Relaxed crystal structures

Li2Cu3Be (R-3m), relaxed in r2SCAN:
{"group": "R-3m", "cell": {"a": 4.839, "c": 11.004}, "sites": [["Be", "3a", 0, 0, 0], ["Cu", "9d", 0.5, 0, 0.5], ["Li", "6c", 0, 0, 0.3763]]}

Li3Cu2Be (P4/mmm), relaxed in r2SCAN:
{"group": "P4/mmm", "cell": {"a": 2.647, "c": 11.589}, "sites": [["Be", "1a", 0, 0, 0], ["Cu", "2h", 0.5, 0.5, 0.1155], ["Li", "2g", 0, 0, 0.2797], ["Li", "1d", 0.5, 0.5, 0.5]]}

Li3Cu2Be (P-3m1), relaxed in r2SCAN:
{"group": "P-3m1", "cell": {"a": 3.964, "c": 5.372}, "sites": [["Be", "1a", 0, 0, 0], ["Cu", "2d", "1/3", "2/3", 0.1218], ["Li", "2d", "1/3", "2/3", 0.6807], ["Li", "1b", 0, 0, 0.5]]}

Li3Cu2Be (C2/m), relaxed in r2SCAN:
{"group": "C2/m", "cell": {"a": 7.759, "b": 4.796, "c": 5.021, "beta": 121.31}, "sites": [["Be", "2a", 0, 0, 0], ["Cu", "4e", 0.25, 0.25, 0], ["Li", "2c", 0, 0, 0.5], ["Li", "4i", 0.6135, 0, 0.3484]]}

Li2Cu3Be (P4/mmm), relaxed in r2SCAN:
{"group": "P4/mmm", "cell": {"a": 2.553, "c": 10.674}, "sites": [["Be", "1a", 0, 0, 0], ["Cu", "2h", 0.5, 0.5, 0.1324], ["Li", "2g", 0, 0, 0.3173], ["Cu", "1d", 0.5, 0.5, 0.5]]}

LiCu (P4/mmm), relaxed in r2SCAN:
{"group": "P4/mmm", "cell": {"a": 2.523, "c": 3.918}, "sites": [["Cu", "1a", 0, 0, 0], ["Li", "1d", 0.5, 0.5, 0.5]]}

Li3CaCu2 (P6/mmm), relaxed in r2SCAN:
{"group": "P6/mmm", "cell": {"a": 5.318, "c": 4.385}, "sites": [["Ca", "1a", 0, 0, 0], ["Cu", "2c", "1/3", "2/3", 0], ["Li", "3g", 0.5, 0, 0.5]]}

Li3CaCu2 (Cmmm), relaxed in r2SCAN:
{"group": "Cmmm", "cell": {"a": 5.186, "b": 9.804, "c": 4.211}, "sites": [["Ca", "2a", 0, 0, 0], ["Cu", "4f", 0.25, 0.25, 0.5], ["Li", "4i", 0, 0.3131, 0], ["Li", "2c", 0.5, 0, 0.5]]}

Li3CaCu2 (P6/mmm), relaxed in PBEsol:
{"group": "P6/mmm", "cell": {"a": 5.248, "c": 4.365}, "sites": [["Ca", "1a", 0, 0, 0], ["Cu", "2c", "1/3", "2/3", 0], ["Li", "3g", 0.5, 0, 0.5]]}

LiCu4Be (P-6m2), relaxed in r2SCAN:
{"group": "P-6m2", "cell": {"a": 4.806, "c": 3.866}, "sites": [["Li", "1a", 0, 0, 0], ["Be", "1c", "1/3", "2/3", 0], ["Cu", "1e", "2/3", "1/3", 0], ["Cu", "3k", 0.497, 0.503, 0.5]]}

Li3Cu2Be (Pmm2), relaxed in r2SCAN:
{"group": "Pmm2", "cell": {"a": 2.497, "b": 4.045, "c": 7.883}, "sites": [["Cu", "1a", 0, 0, 0], ["Be", "1d", 0.5, 0.5, 0.0643], ["Cu", "1b", 0, 0.5, 0.8176], ["Li", "1c", 0.5, 0, 0.2753], ["Li", "1b", 0, 0.5, 0.4861], ["Li", "1c", 0.5, 0, 0.6933]]}
